Relaxed structures: amorphous Hf74Ta14Zr12 oxide

A learned potential made each cell by melting and quenching, and DFT then relaxed it at 0 K.

A cell of the glass, with its volume free (Hf24O66Ta4Zr4), relaxed in r2SCAN+rVV10:
98
Lattice="10.6997 0 0 0 10.6997 0 0 0 10.6997" pbc="T T T"
O 3.111 6.093 0.264
O 5.226 7.638 0.412
Hf 1.792 1.812 0.479
Hf 1.554 4.816 0.45
Zr 4.564 10.492 0.672
O 0.144 3.223 0.834
O 8.767 5.192 0.895
O 5.883 1.519 0.967
O 2.979 9.13 0.958
O 0.689 0.217 1.137
O 8.801 0.282 1.224
Ta 6.28 3.394 1.165
Hf 9.598 7.059 1.238
O 0.323 8.512 1.268
O 5.815 5.336 1.426
O 7.674 7.813 1.355
O 2.475 3.399 1.782
O 2.958 0.832 2.108
O 0.4 5.586 2.141
Zr 9.661 3.931 2.338
O 7.657 3.453 2.541
Hf 5.796 7.591 2.513
Hf 1.644 9.637 2.491
O 5.326 9.754 2.464
O 5.246 3.298 2.868
Ta 9.24 0.537 2.999
O 10.055 2.143 3.236
Hf 3.472 2.471 3.245
O 9.414 7.334 3.288
O 4.038 7.457 3.361
O 6.941 6.191 3.52
O 10.568 10.089 3.658
O 7.567 0.628 3.767
O 1.324 7.993 3.856
Hf 0.395 6.241 4.105
Hf 6.587 4.346 4.184
O 9.588 4.743 4.246
O 6.584 8.516 4.293
Hf 5.893 10.411 4.347
O 4.463 1.136 4.486
O 2.329 10.022 4.52
O 2.052 5.485 4.849
Hf 8.132 7.343 4.813
O 2.375 2.569 4.897
Hf 3.211 7.957 5.116
O 4.961 4.37 5.263
O 7.698 3.216 5.43
O 8.917 9.167 5.522
Hf 0.365 9.285 5.606
O 9.968 6.685 5.848
Hf 2.891 0.832 5.874
O 4.382 9.607 5.929
O 7.268 5.754 5.999
O 6.728 0.186 6.25
O 4.479 6.94 6.185
O 0.901 0.357 6.409
Hf 1.971 4.207 6.381
Hf 9.087 4.671 6.369
O 0.026 3.386 6.484
O 1.651 8.037 6.489
Hf 5.262 5.375 6.948
Hf 7.123 2.217 7.09
O 9.126 1.23 7.196
Zr 8.45 9.988 7.375
O 4.207 1.05 7.451
O 2.128 2.297 7.461
O 3.551 4.429 7.579
O 1.236 5.572 7.572
O 10.226 9.021 7.624
Hf 5.304 10.071 7.689
Ta 0.219 1.821 7.807
O 5.659 3.323 7.797
O 8.198 3.662 7.936
O 9.235 5.841 8.11
Hf 0.172 7.057 8.118
O 6.927 8.784 8.072
O 6.646 0.841 8.613
Hf 3.859 2.712 8.706
O 4.383 6.668 8.812
O 10.304 3.018 9.079
O 0.832 0.711 9.343
O 4.238 9.514 9.313
O 1.319 8.31 9.419
O 8.922 10.44 9.431
Hf 9.09 4.504 9.644
O 6.839 6.029 9.592
O 2.246 3.445 9.867
Hf 3.179 7.956 9.989
O 9.287 7.972 10.05
O 0.116 5.812 10.121
Zr 7.208 8.087 10.091
Hf 10.674 9.703 10.233
O 3.562 1.277 10.259
O 4.984 3.795 10.301
Hf 7.567 0.878 10.428
Ta 5.088 5.742 10.358
O 7.739 2.97 10.587
O 6.44 9.92 10.664

A cell of the glass, with its volume free (Hf24O66Ta4Zr4), relaxed in r2SCAN+rVV10:
98
Lattice="10.5238 0 0 0 10.5238 0 0 0 10.5238" pbc="T T T"
O 8.131 1.477 0.208
Zr 6.648 2.828 0.15
O 1.587 4.023 0.288
Hf 7.38 8.846 0.286
O 1.156 9.869 0.314
O 0.791 6.759 0.683
O 8.352 7.042 0.847
O 0.125 1.527 1.034
O 7.27 4.825 0.962
Hf 2.18 8.234 0.983
O 5.791 7.642 1.072
O 8.938 9.812 1.193
O 3.664 10.029 1.23
O 3.504 6.452 1.319
Hf 0.016 3.506 1.485
O 3.546 2.339 1.553
Zr 1.966 0.948 1.75
O 6.501 10.07 1.761
O 6.275 2.264 2.032
Hf 9.917 7.103 2.207
Hf 8.075 0.784 2.368
Hf 6.845 6.387 2.361
O 0.683 8.585 2.408
O 8.888 2.648 2.634
O 9.72 5.081 2.552
Hf 4.951 9.127 2.656
O 1.249 2.63 2.873
O 3.096 8.259 2.922
O 5.436 5.059 3.012
Hf 4.654 3.088 3.091
O 8.114 7.889 3.127
O 3.077 4.452 3.181
Ta 3.652 6.214 3.386
O 5.428 7.388 3.614
O 1.843 0.148 3.662
O 9.29 0.046 3.832
Hf 8.696 3.944 4.092
O 7.74 5.71 4.185
O 10.279 7.056 4.235
O 4.875 10.249 4.236
O 2.036 6.654 4.346
Hf 1.307 8.79 4.302
O 3.713 2.044 4.514
O 6.334 3.364 4.528
Hf 1.621 2.497 4.827
O 10.513 4.046 4.821
O 7.392 1.187 4.866
Zr 8.533 7.657 5.158
O 4.252 5.732 5.331
Hf 6.124 5.256 5.432
Hf 0.778 5.693 5.706
Ta 3.906 0.121 5.793
Hf 9.11 0.344 5.779
O 2.685 9.02 5.819
O 10.367 9.169 5.799
O 2.227 4.082 5.854
O 8.102 3.847 6.135
O 2.257 1.094 6.209
O 10.412 1.897 6.19
Ta 6.616 2.301 6.222
O 6.986 6.836 6.358
O 9.762 6.786 6.562
O 7.987 9.171 6.581
O 5.17 1.203 6.749
O 4.919 9.118 6.775
O 5.477 3.976 6.905
O 2.267 6.408 6.894
Hf 3.533 4.792 7.193
O 8.013 1.549 7.327
Hf 9.404 3.181 7.681
O 0.282 4.622 7.707
Hf 3.074 8.101 7.689
Hf 6.405 8.282 7.69
Hf 10.039 8.359 7.911
O 4.672 6.814 7.969
Hf 1.673 1.283 8.132
O 3.134 10.261 8.122
O 2.916 3.024 8.172
O 0.254 10.254 8.214
O 1.234 7.705 8.679
O 7.789 3.928 8.924
O 10.447 2.071 8.976
O 9.478 6.629 9.022
O 2.97 5.381 9.218
O 8.666 9.143 9.233
O 6.741 6.882 9.344
O 5.983 9.503 9.389
Hf 0.862 5.619 9.473
O 5.128 1.786 9.839
O 3.535 8.255 9.816
Hf 4.221 10.505 9.828
Ta 8.151 5.575 9.875
O 2.533 1.324 10.026
Zr 9.917 0.263 10.119
Hf 4.653 6.441 10.107
Hf 3.353 3.285 10.169
O 5.059 4.413 10.319
O 9.778 4.607 10.416

A cell of the glass, with its volume free (Hf24O69Ta6Zr3), relaxed in r2SCAN+rVV10:
102
Lattice="10.7541 0 0 0 10.7541 0 0 0 10.7541" pbc="T T T"
Hf 7.861 3.667 0.164
O 4.021 2.79 0.579
Hf 5.454 1.323 0.704
O 0.263 7.851 0.824
O 3.735 0.27 0.909
Ta 8.074 9.754 0.939
O 9.831 10.317 0.994
Hf 4.871 4.578 1.161
Hf 4.985 7.829 1.2
O 0.147 5.323 1.347
Ta 1.837 6.754 1.316
Hf 9.376 6.763 1.314
O 3.041 8.156 1.276
Hf 2.153 1.667 1.39
O 7.598 0.824 1.489
O 6.342 3.083 1.517
O 6.179 9.473 1.711
O 2.944 5.24 1.835
O 8.628 3.691 2.051
O 5.964 6.162 2.066
O 1.012 3.204 2.41
O 8.547 8.316 2.363
O 1.123 0.446 2.634
O 5.492 1.083 2.851
Hf 7.458 2.139 3.065
O 3.191 2.155 3.124
O 9.38 6.04 3.223
O 1.459 7.126 3.15
O 4.706 4.271 3.283
O 4.814 7.98 3.34
Hf 10.16 4.026 3.372
Hf 2.558 4.054 3.542
O 9.319 1.989 3.729
Hf 5.546 9.852 3.668
Hf 5.328 6.092 4.076
Zr 0.085 0.723 4.211
Hf 8.713 7.603 4.343
O 7.096 8.882 4.415
O 0.935 4.997 4.457
Hf 4.701 2.098 4.553
O 6.578 3.143 4.62
O 6.848 0.581 4.759
O 3.341 5.879 4.775
O 7.253 6.204 4.764
O 9.437 9.793 4.773
O 4.089 0.017 4.97
O 0.674 2.537 4.997
Ta 1.749 7.022 5.022
O 2.967 8.51 5.015
O 10.632 7.569 5.237
O 3.268 3.34 5.329
O 9.316 4.312 5.441
O 1.12 10.532 5.773
Ta 7.628 10.104 5.977
Zr 7.387 4.507 6.086
O 5.381 5.19 6.117
Ta 2.932 9.934 6.322
Hf 0.367 3.908 6.381
O 4.824 1.84 6.602
Hf 10.463 9.149 6.617
O 1.607 5.739 6.658
O 8.633 8.118 6.695
O 6.232 9.078 6.687
Zr 3.504 4.645 6.839
O 1.638 8.344 6.937
O 9.186 0.045 6.97
O 7.393 2.88 7.439
O 10.27 2.467 7.58
O 6.911 0.481 7.663
O 1.914 3.401 7.736
O 4.04 9.463 7.808
O 7.542 5.532 7.868
O 2.341 0.407 7.995
O 3.628 6.34 8.119
Ta 5.705 2.173 8.155
O 4.839 3.905 8.357
Hf 8.681 1.443 8.501
O 10.544 5.672 8.49
Hf 1.614 6.911 8.465
O 10.396 8.31 8.568
Hf 6.018 9.535 8.632
Hf 8.694 7.013 8.669
Hf 1.083 1.754 8.777
Hf 5.529 5.918 8.897
O 6.693 7.606 8.941
O 10.279 0.364 9.128
O 4.899 0.776 9.346
O 1.95 8.631 9.606
Hf 3.255 10.172 9.766
O 6.95 2.104 9.872
O 9.457 2.966 9.91
O 7.499 10.233 9.926
Hf 0.127 4.531 10.223
O 1.731 5.903 10.222
O 4.856 8.981 10.231
O 6.315 4.744 10.336
Hf 0.154 9.523 10.255
O 1.545 0.329 10.517
O 1.332 2.889 10.452
O 8.882 5.506 10.493
O 8.687 8.095 10.554
O 4.538 6.29 10.655

A cell of the glass, with its volume free (Hf24O66Ta4Zr4), relaxed in r2SCAN+rVV10:
98
Lattice="10.5968 0 0 0 10.5968 0 0 0 10.5968" pbc="T T T"
Hf 8.995 8.151 0.268
O 4.227 7.237 0.412
O 5.376 1.834 0.457
O 2.11 5.718 0.519
O 2.149 1.092 0.578
O 9.385 6.163 0.683
O 8.946 3.597 0.784
Hf 0.35 4.945 0.998
O 9.74 1.074 1.242
Hf 3.922 5.124 1.179
Hf 6.489 0.391 1.461
O 2.209 8.251 1.474
O 7.834 9.399 1.499
Hf 3.749 1.629 1.642
O 6.873 5.717 1.599
O 4.685 10.068 1.573
O 10.171 8.589 1.914
O 0.708 3.39 2.178
O 3.347 3.491 2.398
Hf 4.255 8.239 2.457
Hf 9.45 2.668 2.677
O 3.925 6.273 2.737
O 7.801 1.264 2.822
O 0.697 6.042 2.819
Hf 9.301 10.238 2.855
O 5.384 1.627 2.973
Ta 1.061 7.974 2.978
O 6.153 7.771 3.211
O 2.722 1.029 3.381
O 8.095 3.969 3.419
Ta 7.048 6.011 3.432
O 8.828 6.502 3.661
O 2.723 8.73 3.759
O 10.2 1.219 3.878
Hf 1.971 2.914 3.901
Hf 6.603 2.674 4.118
O 5.818 4.646 4.116
O 0.246 9.447 4.057
O 4.837 9.699 4.318
O 8.261 9.454 4.478
O 0.051 3.547 4.556
Hf 10.386 5.57 4.703
O 0.895 7.332 4.929
Ta 3.123 10.346 4.852
O 3.243 3.761 5.152
Zr 6.501 8.742 5.215
O 8.119 1.942 5.424
O 6.663 6.741 5.431
O 1.721 1.6 5.599
Hf 9.871 8.635 5.761
Hf 10.174 1.731 5.9
O 5.668 2.818 5.89
O 3.809 6.433 5.908
Hf 5.241 5.099 6.107
O 9.361 6.56 6.111
O 4.035 0.67 6.256
O 1.087 5.314 6.301
O 2.7 9.196 6.378
O 10.314 10.449 6.648
Hf 3.424 2.551 6.713
O 7.317 4.659 6.674
Hf 2.18 7.063 6.766
O 5.727 9.531 6.923
O 8.041 8.599 6.964
Hf 7.431 2.732 7.181
O 9.705 3.267 7.157
Hf 7.892 6.473 7.435
O 0.431 8.174 7.356
O 4.501 3.966 7.761
O 5.858 6.352 7.777
O 1.826 3.153 7.858
O 8.548 1.185 8.02
Hf 0.354 4.64 8.041
Hf 3.934 9.967 7.972
O 6.005 1.483 8.136
O 3.631 7.796 8.394
Zr 7.186 10.288 8.366
O 1.647 6.206 8.625
Hf 0.241 9.713 8.617
O 3.445 1.373 8.652
O 9.114 5.427 8.732
O 0.305 1.135 9.205
O 2.203 9.614 9.151
O 7.365 3.369 9.296
O 8.919 9.487 9.333
Hf 5.229 2.992 9.419
Zr 5.405 7.373 9.398
O 5.509 9.438 9.396
Ta 1.932 2.186 9.664
O 7.466 7.14 9.724
O 0.552 3.658 9.96
Hf 2.232 7.629 10.036
Zr 9.088 1.858 10.053
O 0.286 8.177 10.071
O 7.479 0.73 10.315
O 5.511 4.907 10.301
O 3.365 3.33 10.443
Hf 7.751 5.068 10.462

A cell of the glass, with its volume free (Hf24O68Ta4Zr5), relaxed in r2SCAN+rVV10:
101
Lattice="10.6951 0 0 0 10.6951 0 0 0 10.6951" pbc="T T T"
O 10.175 7.969 0.027
O 1.464 2.235 0.254
Hf 5.024 1.559 0.374
Hf 9.993 2.876 0.47
O 8.324 10.023 0.537
Zr 7.678 7.965 0.56
Hf 10.347 9.98 0.584
Hf 3.108 9.173 0.694
O 2.056 7.401 0.887
Hf 10.482 6.094 1.052
O 1.71 4.916 1.388
O 4.108 5.638 1.379
O 3.801 0.126 1.59
O 4.104 2.899 1.65
O 6.184 0.568 1.65
O 8.375 2.145 1.773
O 9.551 4.525 1.765
O 6.935 4.821 1.813
Hf 2.052 3.001 1.98
O 8.867 7.221 2.153
O 6.787 8.764 2.315
O 0.138 2.522 2.454
O 3.803 8.357 2.474
O 10.125 10.6 2.477
Zr 7.956 0.38 2.639
Hf 5.138 4.396 2.665
Hf 2.723 6.603 2.822
O 0.597 6.611 2.878
Hf 5.036 9.915 3.04
Hf 8.548 3.612 3.228
O 2.208 1.757 3.682
O 4.53 5.992 3.799
Hf 7.961 7.677 3.845
O 6.628 3.404 3.855
O 6.408 0.405 4.102
Hf 0.309 1.059 4.056
O 1.927 4.672 4.068
O 4.188 3.411 4.208
O 8.978 1.898 4.311
O 8.452 9.597 4.438
O 9.695 4.662 4.63
O 2.154 7.323 4.709
O 6.093 8.405 4.699
O 0.977 9.864 4.728
Ta 0.416 5.968 4.779
O 3.968 9.939 4.796
O 7.329 6.075 4.95
O 9.739 7.421 4.986
Ta 2.543 3.096 5.209
O 0.684 2.687 5.445
Hf 5.251 6.725 5.534
Hf 5.691 2.834 5.56
Zr 2.592 9.025 5.87
Hf 9.989 9.35 5.869
Hf 6.705 10.02 5.852
O 10.189 0.607 6.024
O 3.778 1.843 6.072
O 5.226 4.786 6.24
Zr 9.517 2.489 6.451
O 7.511 3.431 6.482
O 6.259 1.14 6.571
O 0.726 5.781 6.589
O 2.641 4.155 6.847
O 3.966 7.644 6.763
Hf 7.932 5.515 6.908
O 0.737 8.511 7.101
O 8.278 9.697 7.064
O 6.548 7.028 7.176
O 9.556 4.278 7.523
O 5.412 9.669 7.455
O 2.55 10.623 7.602
Hf 4.431 0.736 7.74
O 5.113 2.765 7.922
O 9.203 6.911 7.904
O 8.594 1.534 8.021
Hf 4.248 4.529 8.033
O 0.659 2.416 8.118
Zr 0.818 4.47 8.24
O 6.758 4.86 8.536
Hf 7.072 2.735 8.598
Hf 5.439 7.93 8.639
Ta 10.606 7.776 8.67
O 10.087 9.647 8.992
Hf 8.215 10.491 9.04
O 4.231 6.258 9.061
Hf 1.548 1.026 9.239
O 1.26 6.534 9.199
O 2.715 4.178 9.364
O 7.196 8.755 9.363
O 6.403 0.948 9.468
O 3.599 1.224 9.586
O 4.314 8.967 9.948
O 8.282 3.433 10.109
O 0.036 4.527 10.169
O 10.052 1.013 10.261
O 5.758 3.407 10.389
Hf 2.861 5.814 10.504
O 6.182 6.753 10.534
Ta 7.052 4.988 10.585
O 8.591 6.091 10.616
O 1.537 10.086 10.557

A cell of the glass, with its volume free (Hf24O69Ta6Zr3), relaxed in r2SCAN+rVV10:
102
Lattice="10.791 0 0 0 10.791 0 0 0 10.791" pbc="T T T"
O 0.681 10.314 0.043
Ta 4.234 1.185 0.141
O 2.509 4.684 0.238
O 3.643 10.138 0.329
O 9.521 4.859 0.415
O 3.551 6.924 0.424
O 7.672 10.218 0.772
O 0.035 1.917 0.892
O 5.857 1.363 1.162
Ta 4.258 5.238 1.204
O 9.72 8.554 1.246
Hf 9.806 10.738 1.287
Hf 1.946 3.024 1.36
O 7.899 6.513 1.416
Hf 10.193 6.431 1.587
Hf 9.465 3.289 1.71
O 8.481 1.485 1.75
O 3.888 3.51 1.857
Zr 7.579 8.468 1.877
O 3.048 1.133 1.965
O 7.515 3.998 1.964
O 0.551 4.402 1.984
O 5.283 6.011 2.664
O 1 6.961 2.661
Hf 6.869 0.61 2.79
O 5.994 9.436 2.786
O 0.353 0.049 2.867
O 8.567 10.122 3.162
O 1.47 2.588 3.345
O 9.507 5.344 3.263
Hf 7.401 5.416 3.397
Ta 2.122 0.723 3.537
O 9.732 2.882 3.74
O 2.749 9.61 3.713
O 7.771 7.535 3.783
O 5.066 0.692 3.869
O 5.618 4 3.947
O 2.712 5.342 3.92
Hf 0.587 4.432 4.046
Zr 1.974 7.434 4.253
Hf 4.66 9.495 4.429
O 7.206 1.853 4.55
Ta 4.538 5.473 4.598
O 4.13 7.476 4.587
Zr 10.079 10.154 4.574
O 0.134 8.386 4.731
O 3.07 1.714 5.024
Hf 5.103 2.345 5.048
O 7.907 4.302 5.106
O 1.005 0.239 5.285
O 6.324 6.131 5.298
Ta 8.895 2.683 5.401
O 0.655 5.93 5.383
Hf 7.49 7.955 5.743
O 6.323 9.594 5.738
O 9.148 0.787 5.822
O 0.256 3.127 5.784
O 4.184 4.173 5.95
O 3.905 10.142 6.247
O 9.151 9.13 6.282
O 2.029 7.903 6.351
O 8.939 6.598 6.464
Hf 1.728 1.59 6.603
Hf 10.741 7.5 6.617
O 5.038 1.72 6.949
Hf 7.485 5.168 7.011
O 9.02 3.675 7.183
O 6.59 7.133 7.449
Hf 5.644 10.626 7.542
O 2.163 3.293 7.587
Hf 2.595 9.309 7.594
Hf 0.202 4.09 7.714
Hf 9.112 10.723 7.727
O 10.708 1.299 7.751
O 6.155 4.067 7.797
O 0.351 9.153 7.989
O 7.471 1.025 8.069
Hf 4.26 3.682 8.067
O 0.633 6.027 8.141
O 2.236 0.446 8.202
O 7.353 9.44 8.205
O 4.512 9.012 8.367
O 3.672 5.502 8.552
O 7.905 5.822 9.067
Ta 7.403 7.733 9.09
O 9.191 8.117 9.377
O 2.322 8.191 9.376
O 0.274 3.34 9.471
O 5.503 0.238 9.622
Hf 2.161 6.079 9.647
Hf 0.634 1.349 9.68
O 4.624 2.598 9.717
O 9.357 0.383 9.837
Hf 0.246 8.595 9.995
Hf 7.361 1.037 10.21
O 7.919 2.903 10.324
Hf 4.278 8.56 10.302
O 2.398 1.864 10.511
O 6.276 8.035 10.612
O 5.54 5.017 10.747
Hf 7.547 4.755 10.767
O 0.588 6.814 10.779
